Relaxed structures: amorphous Si81B19 oxynitride with 6% N

A learned potential made each cell by melting and quenching, and DFT then relaxed it at 0 K.

A cell of the glass, with its volume free (B6N4O59Si28), relaxed in r2SCAN+rVV10:
97
Lattice="10.9947 0 0 0 10.9947 0 0 0 10.9947" pbc="T T T"
Si 8.377 4.082 0.056
O 1.989 5.976 0.123
Si 5.44 8.047 0.083
O 0.017 9.909 0.071
O 8.445 10.587 0.077
Si 5.946 5.337 0.201
Si 1.017 4.861 0.765
O 2.247 0.018 0.892
O 6.385 0.854 0.945
Si 9.253 2.44 1.517
O 10.856 5.673 1.576
O 8.749 4.008 1.678
O 5.073 7.794 1.665
O 10.795 2.109 1.786
O 1.733 3.858 1.849
O 6.132 5.444 1.827
Si 7.092 0.575 2.383
O 7.389 9.954 2.385
Si 2.502 0.031 2.477
O 8.435 1.444 2.471
Si 1.013 2.662 2.706
Si 5.899 6.799 2.677
O 4.085 0.031 2.755
Si 10.9 6.39 3.016
O 1.381 7.089 3.039
O 1.981 1.438 3.07
O 7.207 7.669 3.065
O 1.772 9.761 3.179
B 7.364 8.999 3.356
O 9.781 7.515 3.505
O 6.094 0.961 3.582
B 4.974 0.183 3.768
Si 1.872 8.342 3.941
O 0.414 3.179 4.086
O 5.157 6.379 4.052
N 10.328 5.509 4.415
O 3.374 8.133 4.449
O 7.364 9.453 4.646
B 9.58 6.727 4.661
O 4.878 10.453 4.912
Si 10.664 4.053 5.217
Si 4.463 7.245 5.231
O 0.916 8.281 5.243
Si 6.115 9.662 5.629
O 8.923 7.066 5.79
O 9.461 3.191 5.904
O 5.673 3.935 5.95
O 5.513 8.21 5.997
O 3.178 3.571 6.444
O 0.725 4.277 6.432
O 1.175 1.669 6.482
N 3.839 6.259 6.49
Si 4.372 4.621 6.746
B 1.538 0.388 6.782
Si 1.008 8.685 6.797
O 0.664 10.309 6.806
O 8.907 9.432 6.882
O 6.558 10.468 6.928
Si 1.737 3.139 6.985
O 2.818 0.116 7.149
O 9.068 0.817 7.122
Si 9.226 7.864 7.16
Si 9.112 2.43 7.307
Si 6.077 3.164 7.378
O 5.352 1.71 7.518
O 10.828 7.837 7.54
N 2.595 8.374 7.463
B 3.116 6.96 7.556
B 9.235 10.544 7.618
O 7.64 3.016 7.719
Si 5.751 0.252 8.074
O 5.118 4.259 8.202
Si 3.078 9.878 8.212
O 8.321 7.158 8.31
O 10.162 2.816 8.482
O 1.75 3.118 8.601
O 4.614 10.188 8.567
O 2.892 6.191 8.672
O 9.707 10.308 8.885
O 6.735 0.513 9.32
Si 0.435 2.768 9.494
O 2.101 10.136 9.469
Si 8.211 6.906 9.925
O 0.692 1.306 10.134
Si 3.296 6.295 10.236
O 8.879 5.445 10.306
O 3.987 7.779 10.357
Si 9.574 9.685 10.37
O 9.109 8.133 10.52
O 0.338 3.944 10.61
N 6.59 6.839 10.555
Si 1.257 10.866 10.629
O 6.783 4.044 10.738
O 4.396 5.231 10.774
O 6.018 9.494 10.79
Si 6.882 10.854 10.773
O 8.938 2.522 10.868

A cell of the glass, with its volume free (B7N3O60Si27), relaxed in r2SCAN+rVV10:
97
Lattice="10.7933 0 0 0 10.7933 0 0 0 10.7933" pbc="T T T"
B 6.291 10.364 0.097
O 3.251 7.135 0.217
O 9.71 0.994 0.432
Si 4.848 1.86 0.379
O 7.809 5.97 0.527
O 5.322 0.355 0.649
O 10.015 4.54 0.789
Si 9.418 6.057 0.805
O 1.623 8.922 1.142
O 1.317 2.899 1.185
Si 6.389 5.468 1.173
O 4.843 2.699 1.75
Si 0.101 3.688 1.862
O 5.716 6.718 1.923
Si 9.421 1.144 2.015
O 9.901 6.744 2.236
O 7.816 1.285 2.282
O 6.937 4.477 2.39
O 3.964 8.556 2.397
O 10.01 2.541 2.538
Si 2.414 8.944 2.536
O 10.112 10.723 2.868
O 0.551 4.716 3.023
Si 5.211 7.755 3.021
B 4.628 2.387 3.053
N 2.099 10.441 3.29
O 1.79 7.745 3.403
O 6.351 8.861 3.411
O 4.821 10.664 3.509
O 3.399 2.031 3.561
Si 10.374 5.902 3.581
Si 7.167 1.67 3.737
B 6.059 10.143 3.793
O 5.699 2.343 3.871
Si 7.576 4.434 3.912
Si 3.402 0.469 4.015
Si 0.512 10.629 3.978
O 8.921 5.325 4.086
O 7.025 0.163 4.347
O 8.013 2.912 4.345
O 4.82 6.943 4.381
O 0.516 1.249 4.759
O 6.444 4.964 4.942
Si 1.341 7.958 4.939
O 0.347 9.291 4.939
N 0.468 6.45 5.024
Si 5.284 5.907 5.533
O 3.386 0.143 5.603
O 10.78 3.707 5.749
O 2.702 8.355 5.836
Si 10.787 2.107 6.03
O 3.99 5.112 6.125
O 5.43 9.309 6.117
Si 0.311 5.222 6.265
Si 3.785 9.533 6.322
O 9.318 1.536 6.415
O 8.022 8.178 6.365
O 5.876 6.656 6.849
O 9.74 5.8 6.942
Si 6.905 9.298 6.897
O 7.664 10.731 6.901
O 1.052 1.73 7.174
O 1.642 5.05 7.215
B 8.726 0.691 7.313
Si 8.985 7.2 7.295
Si 3.237 4.961 7.561
O 3.621 9.78 7.881
O 10.088 8.164 7.967
Si 6.487 6.233 8.286
O 3.978 3.699 8.393
O 6.417 4.623 8.435
B 1.428 1.602 8.458
O 8.01 6.661 8.45
O 6.58 9.099 8.471
O 9.224 0.674 8.598
O 3.546 6.103 8.682
O 1.972 0.427 8.898
B 2.939 10.279 8.937
O 1.25 2.662 9.307
Si 5.333 3.884 9.373
O 5.765 7.116 9.453
O 1.297 8.228 9.475
Si 10.479 8.177 9.54
B 6.122 8.423 9.56
O 5.801 2.469 9.984
Si 9.015 0.079 10.085
O 3.303 9.695 10.127
O 9.714 9.426 10.207
Si 3.655 5.76 10.31
O 10.074 6.87 10.379
O 7.453 0.094 10.454
O 3.346 2.003 10.624
Si 2.126 3.063 10.607
O 2.501 4.639 10.567
Si 2.408 8.456 10.617
N 5.144 4.949 10.772
O 6.03 9.024 10.771

A cell of the glass, with its volume free (B6N4O59Si28), relaxed in r2SCAN+rVV10:
97
Lattice="11.329 0 0 0 11.329 0 0 0 11.329" pbc="T T T"
Si 3.297 0.253 0.077
O 7.512 4.552 0.074
N 10.193 6.996 0.246
O 9.798 1.796 0.421
Si 11.242 8.317 0.613
Si 10.778 5.428 0.709
O 1.419 7.722 0.887
O 6.757 9.503 1.136
B 8.128 4.742 1.293
N 9.59 4.399 1.382
N 5.432 2.251 1.466
B 1.713 6.56 1.551
O 3.441 0.225 1.715
O 0.719 5.634 1.744
Si 9.78 2.735 1.752
O 10.863 9.184 1.919
O 2.988 6.347 2.004
Si 4.498 1.289 2.325
N 7.371 5.213 2.363
O 5.16 7.949 2.416
O 11.164 2.358 2.512
Si 6.389 8.992 2.633
O 8.564 2.333 2.791
B 6.21 5.329 2.864
Si 4.115 6.87 3.013
O 5.052 5.572 3.429
O 7.642 8.283 3.4
Si 11.223 9.611 3.432
O 5.854 10.244 3.543
O 0.015 11.211 3.524
Si 11.298 1.46 3.848
O 4.453 1.102 3.899
O 1.295 8.957 3.925
O 3.428 7.469 4.332
O 10.022 9.026 4.333
Si 8.628 2.473 4.423
O 9.381 6.449 4.517
Si 8.817 7.967 4.494
O 1.289 1.998 4.593
Si 4.838 10.995 4.592
O 10.027 1.741 4.841
Si 2.598 8.757 4.85
O 3.548 10.068 4.798
O 8.6 4.005 4.893
O 7.403 1.79 5.226
Si 9.399 5.218 5.583
O 7.907 10.616 5.744
O 10.928 4.693 5.802
O 5.5 0.159 5.976
B 1.38 1.97 5.955
O 8.258 8.102 6.013
Si 7.05 0.581 6.226
O 2.21 8.441 6.385
O 1.709 0.769 6.516
O 1.123 3.058 6.737
B 0.28 4.141 6.846
Si 7.872 9.41 6.828
O 8.708 5.576 7.004
O 6.379 9.293 7.465
O 7.416 0.765 7.811
Si 2.927 8.801 7.79
O 3.319 10.387 7.762
Si 2.317 0.329 7.944
O 4.246 7.914 8.045
O 0.113 4.646 8.106
O 8.818 9.849 8.075
O 6.677 6.874 8.171
Si 7.88 5.828 8.366
O 3.132 1.59 8.519
Si 5.778 8.166 8.47
O 7.115 4.47 8.83
O 1.132 11.097 8.926
Si 8.289 11.181 8.885
O 1.876 8.569 9.001
O 9.589 0.639 9.382
O 2.242 3.893 9.526
Si 0.631 3.954 9.48
O 8.896 6.337 9.55
O 0.163 2.4 9.654
O 9.136 3.237 9.677
Si 3.085 2.562 9.818
Si 1.363 9.817 9.906
O 5.87 8.614 10.034
Si 7.626 3.611 10.094
Si 10.018 1.972 10.152
O 7.447 10.702 10.182
O 4.551 3.029 10.276
O 6.921 2.19 10.431
B 9.12 7.203 10.594
O 0.115 4.794 10.721
O 0.039 9.363 10.7
O 4.809 0.47 10.809
O 8.377 8.332 10.76
Si 7.088 9.29 10.887
O 2.555 10.243 10.941
O 2.477 1.61 11.022
Si 5.473 1.978 11.138

A cell of the glass, with its volume free (B8N4O62Si28), relaxed in r2SCAN+rVV10:
102
Lattice="11.4379 0 0 0 11.4379 0 0 0 11.4379" pbc="T T T"
B 1.944 6.318 0.057
O 5.629 5.04 0.219
O 5.504 7.69 0.26
O 3.94 3.111 0.506
O 7.793 6.439 0.476
O 9.052 9.251 0.453
O 2.349 1.044 0.735
Si 9.626 10.78 0.726
O 0.94 5.724 0.766
Si 10.849 6.255 0.825
Si 6.235 6.377 0.852
Si 5.28 9.164 0.885
O 8.626 2.763 1.289
O 8.42 0.197 1.389
O 9.913 5.099 1.445
O 3.743 9.21 1.474
Si 3.221 2.116 1.553
O 10.723 7.534 1.81
Si 9.752 8.805 1.911
O 10.572 10.232 1.987
O 11.321 3.344 2.088
O 6.36 9.431 2.051
Si 8.493 1.511 2.323
B 10.307 4.212 2.38
O 5.994 6.368 2.448
O 4.179 1.245 2.539
O 2.431 3.109 2.58
O 8.65 8.677 3.096
Si 3.402 9.158 3.064
O 9.759 1.362 3.32
O 7.195 1.628 3.28
Si 1.014 3.352 3.262
Si 7.169 9.256 3.45
O 1.894 9.538 3.544
O 3.89 7.69 3.573
O 9.934 4.447 3.701
O 4.379 10.27 3.724
Si 5.359 7.024 3.763
Si 4.065 0.415 3.927
O 0.827 4.77 4.086
O 0.629 2.219 4.323
O 6.399 8.119 4.344
O 7.251 10.633 4.293
B 10.945 4.969 4.48
O 2.583 0.426 4.581
Si 6.823 0.743 4.598
Si 10.789 1.273 4.558
O 5.119 5.743 4.738
Si 1.499 10.648 4.708
O 11.427 11.216 4.653
O 5.243 0.924 4.897
O 10.592 5.676 5.573
B 4.554 5.287 5.803
O 7.551 1.245 5.93
O 10.069 1.802 5.906
O 1.635 9.934 6.151
O 8.285 3.753 6.48
Si 8.672 2.17 6.64
O 7.642 6.018 6.811
N 1.132 7.26 6.828
N 4.084 4.809 6.896
Si 11.084 6.422 6.895
B 7.481 4.664 7.1
Si 1.858 8.742 7.174
O 3.475 8.372 7.273
O 9.849 7.274 7.481
O 7.582 8.591 7.713
Si 8.272 7.121 7.816
B 1.476 6.307 7.909
O 6.506 4.305 7.997
O 0.403 5.437 8.024
O 8.766 1.9 8.211
Si 5.016 4.918 8.283
Si 7.118 9.957 8.405
O 5.514 9.936 8.539
Si 3.812 7.483 8.587
O 5.125 6.572 8.68
O 1.358 9.108 8.707
O 2.543 6.445 8.751
N 8.002 11.141 8.905
B 8.208 1.059 9.165
O 8.059 6.583 9.313
O 4.368 4.17 9.56
N 3.431 0.098 9.688
O 3.642 8.7 9.813
Si 4.522 10.364 9.776
O 0.884 1.156 10.104
Si 1.95 8.933 10.206
O 7.972 1.679 10.392
O 8.577 4.303 10.531
B 11.077 1.265 10.627
Si 8.655 5.912 10.642
Si 2.15 0.305 10.707
O 10.451 2.472 10.761
O 10.175 6.485 10.812
O 10.425 0.103 11.023
O 1.637 7.577 11.009
Si 8.887 2.82 11.088
Si 4.21 4.474 11.137
O 1.617 10.199 11.11
O 5.424 10.222 11.126
O 3.137 5.684 11.36

A cell of the glass, with its volume free (B6N4O61Si29), relaxed in r2SCAN+rVV10:
100
Lattice="11.3384 0 0 0 11.3384 0 0 0 11.3384" pbc="T T T"
O 0.366 0.681 0.01
O 5.513 0.662 0.033
Si 8.811 3.778 0.375
Si 7.407 7.356 0.558
O 2.945 0.246 0.788
Si 0.846 7.185 0.761
O 6.163 8.323 0.973
O 10.114 3.294 1.247
Si 4.502 0.39 1.273
Si 1.405 0.529 1.272
O 7.625 4.208 1.383
O 7.711 10.427 1.376
O 0.37 8.443 1.643
O 1.145 6.004 1.832
O 7.981 6.708 1.927
Si 6.456 9.575 1.976
O 5.08 10.418 2.066
O 1.368 1.897 2.151
O 4.561 1.592 2.36
O 1.042 10.762 2.4
Si 7.891 5.253 2.578
Si 10.245 3.605 2.816
Si 0.84 9.275 2.957
O 9.31 4.85 3.228
O 7.074 8.971 3.333
N 0.452 4.034 3.443
Si 0.88 5.696 3.404
Si 1.466 2.651 3.576
O 9.846 2.259 3.661
O 6.783 5.098 3.699
O 2.19 8.632 3.676
Si 4.297 2.043 3.885
O 2.984 3.006 3.926
O 11.047 6.623 4.075
O 11.011 9.214 4.106
O 2.217 6.063 4.243
O 5.286 7.362 4.327
O 5.53 2.923 4.405
Si 6.517 8.34 4.69
O 3.945 0.761 4.841
O 0.756 1.861 4.865
Si 6.179 4.308 4.946
Si 2.346 7.555 4.935
Si 10.597 2.444 5.101
Si 11.016 7.909 5.098
B 4.669 6.661 5.357
O 6.061 9.698 5.463
O 7.516 7.397 5.551
N 5.091 5.378 5.788
O 3.619 7.381 5.907
O 1.09 7.878 5.901
O 9.888 7.9 6.217
N 9.915 3.202 6.284
Si 4.184 0.369 6.402
N 7.039 3.975 6.397
B 6.459 10.552 6.451
O 5.816 0.414 6.604
Si 8.579 7.13 6.772
O 3.752 10.217 6.925
Si 8.65 3.969 7.028
O 8.946 5.607 7.146
Si 5.68 4.663 7.247
O 3.314 1.374 7.337
O 7.363 10.083 7.376
O 4.645 3.528 7.681
B 6.999 8.859 7.917
O 7.938 7.875 8.07
O 5.656 8.591 8.121
Si 3.409 2.687 8.242
O 2.058 3.617 8.239
Si 4.341 9.563 8.309
O 8.548 3.242 8.496
O 6.008 5.568 8.53
O 2.145 6.233 8.955
O 3.169 8.721 9.024
O 7.069 1.175 9.174
O 4.888 10.826 9.183
Si 1.715 4.72 9.391
Si 8.453 1.986 9.485
O 9.894 1.196 9.741
O 3.78 2.449 9.822
O 0.153 4.668 9.798
Si 2.945 7.344 9.848
Si 6.156 0.1 9.984
Si 5.583 5.721 10.091
O 4.403 6.792 10.243
O 7.237 10.235 10.213
B 3.867 3.677 10.462
B 10.651 5.436 10.564
B 10.474 0.422 10.742
O 5.078 4.277 10.671
O 2.685 4.364 10.676
O 9.379 4.989 10.807
O 6.873 6.237 10.884
O 8.154 2.554 10.962
O 11.041 6.628 11.104
O 9.816 10.627 11.146
O 2.126 7.625 11.216
O 8.574 8.311 11.296
Si 8.385 9.923 11.319
